Relaxed surfaces of AlPt5I2 (I4/mmm)

Miller indices refer to the conventional cell with roughly a = 4.0 Å, c = 20.5 Å. A slab's termination, or an adsorbate's site, needn't be the most stable one. Unless it was free, the lattice is the bulk crystal's, which may come from another functional.

A (001) slab (2 Al, 4 I and 10 Pt atoms), relaxed in r2SCAN+D4:
16
Lattice="3.9963 0 0 0 3.9963 0 0 0 31.9237" pbc="T T F"
I 0 0 7.119
Pt 1.998 0 9.095
Pt 0 1.998 9.095
Pt 0 0 10.904
Al 1.998 1.998 10.899
Pt 1.998 0 12.715
Pt 0 1.998 12.715
I 0 0 14.666
I 1.998 1.998 17.258
Pt 1.998 0 19.209
Pt 0 1.998 19.209
Al 0 0 21.025
Pt 1.998 1.998 21.02
Pt 1.998 0 22.829
Pt 0 1.998 22.829
I 1.998 1.998 24.805
